Relaxed structures: Ba3BrCl5

In Ba3BrCl5, every Ba atom was replaced by Ca or Sr. Each began in the structure of Ba3BrCl5, and the atoms and the lattice relaxed within its symmetry.

Ba3BrCl5 (Amm2), relaxed in optB88-vdW (CP2K):
{"group": "Amm2", "cell": {"a": 4.667, "b": 14.03, "c": 8.327}, "sites": [["Ba", "2a", 0, 0, 0.9885], ["Ba", "4e", 0.5, 0.1704, 0.5107], ["Br", "2b", 0.5, 0, 0.2577], ["Cl", "2a", 0, 0, 0.5948], ["Cl", "4d", 0, 0.2088, 0.1979], ["Cl", "4e", 0.5, 0.1284, 0.8709]]}

Ca3BrCl5 (Amm2), relaxed in PBEsol (our DFT code):
{"group": "Amm2", "cell": {"a": 4.293, "b": 12.033, "c": 8.243}, "sites": [["Br", "2b", 0.5, 0, 0.2718], ["Ca", "2a", 0, 0, 0.9991], ["Ca", "4e", 0.5, 0.1664, 0.5413], ["Cl", "2a", 0, 0, 0.6037], ["Cl", "4d", 0, 0.2147, 0.1491], ["Cl", "4e", 0.5, 0.133, 0.8724]]}

Ca3BrCl5 (Amm2), relaxed in optB88-vdW (CP2K):
{"group": "Amm2", "cell": {"a": 4.334, "b": 12.186, "c": 8.276}, "sites": [["Br", "2b", 0.5, 0, 0.2713], ["Ca", "2a", 0, 0, 0.9978], ["Ca", "4e", 0.5, 0.1667, 0.5399], ["Cl", "2a", 0, 0, 0.6039], ["Cl", "4d", 0, 0.2147, 0.1515], ["Cl", "4e", 0.5, 0.1329, 0.8721]]}

Sr3BrCl5 (Amm2), relaxed in PBEsol (our DFT code):
{"group": "Amm2", "cell": {"a": 4.465, "b": 12.804, "c": 8.245}, "sites": [["Br", "2b", 0.5, 0, 0.2648], ["Cl", "2a", 0, 0, 0.6022], ["Cl", "4d", 0, 0.2132, 0.166], ["Cl", "4e", 0.5, 0.1302, 0.8733], ["Sr", "2a", 0, 0, 0.9952], ["Sr", "4e", 0.5, 0.168, 0.5297]]}

Sr3BrCl5 (Amm2), relaxed in optB88-vdW (CP2K):
{"group": "Amm2", "cell": {"a": 4.493, "b": 13.146, "c": 8.159}, "sites": [["Br", "2b", 0.5, 0, 0.2621], ["Cl", "2a", 0, 0, 0.6002], ["Cl", "4d", 0, 0.2118, 0.1787], ["Cl", "4e", 0.5, 0.1293, 0.8723], ["Sr", "2a", 0, 0, 0.9918], ["Sr", "4e", 0.5, 0.1696, 0.5219]]}

Sr3BrCl5 (Amm2), held on the lattice of Ba3BrCl5, relaxed in r2SCAN (our DFT code):
{"group": "Amm2", "cell": {"a": 4.695, "b": 14.001, "c": 8.368}, "sites": [["Br", "2b", 0.5, 0, 0.2698], ["Cl", "2a", 0, 0, 0.6125], ["Cl", "4d", 0, 0.2213, 0.1538], ["Cl", "4e", 0.5, 0.1295, 0.878], ["Sr", "2a", 0, 0, 0.9844], ["Sr", "4e", 0.5, 0.169, 0.5348]]}

Sr3BrCl5 (Amm2), held on the lattice of Ba3BrCl5, relaxed in PBEsol (our DFT code):
{"group": "Amm2", "cell": {"a": 4.62, "b": 13.758, "c": 8.249}, "sites": [["Br", "2b", 0.5, 0, 0.2692], ["Cl", "2a", 0, 0, 0.6115], ["Cl", "4d", 0, 0.2201, 0.1546], ["Cl", "4e", 0.5, 0.1296, 0.8782], ["Sr", "2a", 0, 0, 0.9855], ["Sr", "4e", 0.5, 0.1689, 0.5341]]}

Sr3BrCl5 (Amm2), held on the lattice of Ba3BrCl5, relaxed in optB88-vdW (CP2K):
{"group": "Amm2", "cell": {"a": 4.667, "b": 14.031, "c": 8.326}, "sites": [["Br", "2b", 0.5, 0, 0.2674], ["Cl", "2a", 0, 0, 0.6091], ["Cl", "4d", 0, 0.2186, 0.1628], ["Cl", "4e", 0.5, 0.1295, 0.8764], ["Sr", "2a", 0, 0, 0.9853], ["Sr", "4e", 0.5, 0.1702, 0.5298]]}
